Relaxed structures from a DFT study of the Σ9 (221)[1-10] symmetric tilt grain boundary in fcc Rh

They can include metastable forms and reference structures, such as a clean host or a free molecule. Learned potentials proposed many of the starting structures, and made any amorphous part.

One form of the boundary (Rh38), relaxed in r2SCAN:
{"group": "Pnnm", "cell": {"a": 8.062, "b": 24.61, "c": 2.687}, "sites": [["Rh", "2c", 0, 0.5, 0], ["Rh", "4g", 0.0042, 0.7722, 0], ["Rh", "4g", 0.0556, 0.0507, 0.5], ["Rh", "4g", 0.0618, 0.6816, 0.5], ["Rh", "4g", 0.1094, 0.3968, 0], ["Rh", "4g", 0.1122, 0.8724, 0], ["Rh", "4g", 0.1666, 0.5775, 0.5], ["Rh", "4g", 0.1672, 0.1538, 0.5], ["Rh", "4g", 0.2247, 0.9743, 0], ["Rh", "4g", 0.2278, 0.2947, 0]]}

One form of the boundary (Rh38), relaxed in r2SCAN:
{"group": "Pbam", "cell": {"a": 8.062, "b": 24.791, "c": 2.687}, "sites": [["Rh", "2a", 0, 0, 0], ["Rh", "4g", 0.0544, 0.5511, 0], ["Rh", "4g", 0.111, 0.8982, 0], ["Rh", "4g", 0.1704, 0.6531, 0], ["Rh", "4g", 0.2199, 0.792, 0], ["Rh", "4h", 0.008, 0.7263, 0.5], ["Rh", "4h", 0.0558, 0.1763, 0.5], ["Rh", "4h", 0.1133, 0.3709, 0.5], ["Rh", "4h", 0.1675, 0.0757, 0.5], ["Rh", "4h", 0.2224, 0.4737, 0.5]]}

One form of the boundary (Rh38), relaxed in r2SCAN:
{"group": "Pbam", "cell": {"a": 8.062, "b": 24.791, "c": 2.687}, "sites": [["Rh", "2d", 0, 0.5, 0.5], ["Rh", "4g", 0.008, 0.2263, 0], ["Rh", "4g", 0.0558, 0.6763, 0], ["Rh", "4g", 0.1133, 0.8709, 0], ["Rh", "4g", 0.1675, 0.5757, 0], ["Rh", "4g", 0.2224, 0.9737, 0], ["Rh", "4h", 0.0544, 0.0511, 0.5], ["Rh", "4h", 0.111, 0.3982, 0.5], ["Rh", "4h", 0.1704, 0.1531, 0.5], ["Rh", "4h", 0.2199, 0.292, 0.5]]}

The boundary's supercell (Rh152), relaxed in r2SCAN:
152
Lattice="5.3749 8.0623 0 -5.3749 8.0623 0 0 0 24.6096" pbc="T T T"
Rh -2.014 3.828 0.057
Rh 0.673 3.828 0.056
Rh -2.015 11.891 0.056
Rh 0.673 11.89 0.056
Rh -3.358 6.047 0.689
Rh -0.671 6.047 0.689
Rh 2.017 6.047 0.689
Rh -0.67 14.109 0.689
Rh -4.702 8.265 1.321
Rh -2.014 8.265 1.322
Rh 0.673 8.265 1.322
Rh 3.36 8.265 1.322
Rh -0.67 2.463 1.935
Rh -3.358 10.526 1.935
Rh -0.671 10.526 1.934
Rh 2.017 10.526 1.935
Rh -2.014 4.706 2.594
Rh 0.673 4.706 2.594
Rh -2.015 12.769 2.594
Rh 0.673 12.768 2.594
Rh -3.359 6.93 3.232
Rh -0.671 6.93 3.232
Rh 2.016 6.93 3.232
Rh -0.671 14.992 3.232
Rh 0.674 1.117 3.827
Rh -2.014 9.18 3.827
Rh 0.673 9.181 3.827
Rh 3.361 9.18 3.826
Rh -0.671 3.367 4.474
Rh 2.016 3.367 4.474
Rh -0.671 11.429 4.474
Rh 2.016 11.429 4.473
Rh -2.016 5.552 5.156
Rh 0.671 5.552 5.157
Rh 3.359 5.553 5.157
Rh 0.672 13.615 5.156
Rh -3.359 7.888 5.737
Rh -0.672 7.889 5.737
Rh 2.015 7.889 5.737
Rh 4.703 7.889 5.736
Rh 0.672 1.986 6.296
Rh -2.016 10.049 6.296
Rh 0.672 10.049 6.295
Rh 3.359 10.048 6.296
Rh -3.359 6.018 7.387
Rh -0.673 6.017 7.387
Rh 2.015 6.017 7.387
Rh -0.671 14.08 7.387
Rh -2.016 3.857 7.946
Rh 0.672 3.858 7.945
Rh -2.015 11.921 7.945
Rh 0.672 11.92 7.946
Rh -0.672 1.523 8.527
Rh -3.36 9.584 8.527
Rh -0.672 9.584 8.526
Rh 2.016 9.584 8.526
Rh -4.704 7.398 9.21
Rh -2.016 7.398 9.21
Rh 0.671 7.398 9.209
Rh 3.358 7.398 9.209
Rh -3.361 5.149 9.856
Rh -0.673 5.149 9.856
Rh 2.014 5.149 9.856
Rh -0.673 13.212 9.856
Rh -2.016 10.962 10.45
Rh 0.671 2.9 10.451
Rh 0.672 10.962 10.45
Rh 3.358 10.962 10.451
Rh -3.36 8.738 11.089
Rh -0.673 8.738 11.088
Rh 2.014 8.738 11.088
Rh 4.702 8.738 11.088
Rh -2.017 6.495 11.748
Rh 0.67 6.495 11.748
Rh 3.357 6.495 11.748
Rh 0.67 14.558 11.749
Rh -0.673 4.234 12.361
Rh 2.015 4.234 12.361
Rh -0.673 12.297 12.361
Rh 2.014 12.297 12.361
Rh 0.67 2.016 12.994
Rh -2.017 10.078 12.994
Rh 0.671 10.078 12.993
Rh 3.358 10.078 12.994
Rh -3.36 7.86 13.626
Rh -0.673 7.859 13.626
Rh 2.014 7.86 13.626
Rh 4.702 7.86 13.626
Rh -2.017 5.599 14.24
Rh 0.671 5.598 14.239
Rh 3.358 5.599 14.24
Rh 0.67 13.661 14.24
Rh -0.673 3.356 14.899
Rh 2.015 3.356 14.899
Rh -0.673 11.418 14.899
Rh 2.014 11.419 14.899
Rh 0.671 1.133 15.536
Rh -2.016 9.195 15.537
Rh 0.671 9.195 15.537
Rh 3.359 9.195 15.537
Rh -3.361 6.945 16.131
Rh -0.673 6.944 16.131
Rh 2.014 6.945 16.132
Rh -0.674 15.008 16.132
Rh -2.016 4.695 16.778
Rh 0.671 4.695 16.779
Rh -2.016 12.758 16.779
Rh 0.671 12.758 16.779
Rh -0.672 2.509 17.461
Rh -3.359 10.572 17.461
Rh -0.671 10.572 17.461
Rh 2.016 10.572 17.461
Rh -4.703 8.236 18.041
Rh -2.015 8.236 18.042
Rh 0.672 8.235 18.042
Rh 3.359 8.236 18.042
Rh -3.359 6.076 18.6
Rh -0.672 6.076 18.6
Rh 2.016 6.076 18.601
Rh -0.672 14.139 18.601
Rh 0.671 2.044 19.692
Rh -2.015 10.107 19.691
Rh 0.673 10.107 19.692
Rh 3.359 10.106 19.692
Rh 2.015 4.204 20.249
Rh -0.672 12.267 20.25
Rh -0.672 4.205 20.251
Rh 2.016 12.267 20.251
Rh -2.016 6.54 20.831
Rh 0.672 6.54 20.831
Rh 3.36 6.54 20.832
Rh 0.672 14.602 20.832
Rh -3.358 8.726 21.514
Rh -0.671 8.727 21.514
Rh 2.016 8.727 21.515
Rh 4.704 8.726 21.515
Rh 0.673 2.913 22.161
Rh -2.014 10.975 22.16
Rh 0.673 10.976 22.161
Rh 3.361 10.975 22.161
Rh -3.358 5.163 22.756
Rh -0.672 5.163 22.755
Rh 2.016 5.163 22.755
Rh -0.671 13.225 22.755
Rh -4.702 7.387 23.393
Rh -2.014 7.387 23.393
Rh 0.673 7.387 23.393
Rh 3.36 7.386 23.394
Rh -0.67 1.567 24.053
Rh -3.357 9.629 24.053
Rh -0.67 9.63 24.053
Rh 2.017 9.63 24.053

The cleaved cell (Rh38, net moment 2.4 μB), relaxed in r2SCAN:
38
Lattice="2.6874 0 0 0 8.0623 0 0 0 37.6096" pbc="T T F"
Rh 2.014 5.966 7.07
Rh 0.67 3.785 7.648
Rh 2.014 1.584 8.253
Rh 0.67 7.406 8.809
Rh 2.014 5.146 9.496
Rh 0.67 2.878 10.142
Rh 2.014 0.632 10.729
Rh 0.67 6.47 11.391
Rh 2.014 4.23 11.996
Rh 0.67 2.005 12.65
Rh 2.014 7.854 13.273
Rh 0.67 5.593 13.901
Rh 2.014 3.347 14.561
Rh 0.67 1.12 15.187
Rh 2.014 6.945 15.796
Rh 0.67 4.69 16.431
Rh 2.014 2.498 17.11
Rh 0.67 0.172 17.719
Rh 2.014 6.069 18.254
Rh 0.67 2.067 19.35
Rh 2.014 4.225 19.913
Rh 0.67 6.571 20.485
Rh 2.014 0.692 21.179
Rh 0.67 2.944 21.82
Rh 2.014 5.189 22.422
Rh 0.67 7.414 23.048
Rh 2.014 1.595 23.712
Rh 0.67 3.86 24.337
Rh 2.014 6.073 24.959
Rh 0.67 0.235 25.616
Rh 2.014 2.477 26.219
Rh 0.67 4.702 26.881
Rh 2.014 6.946 27.47
Rh 0.67 1.153 28.114
Rh 2.014 3.414 28.8
Rh 0.67 5.653 29.358
Rh 2.014 7.855 29.963
Rh 0.67 1.975 30.539
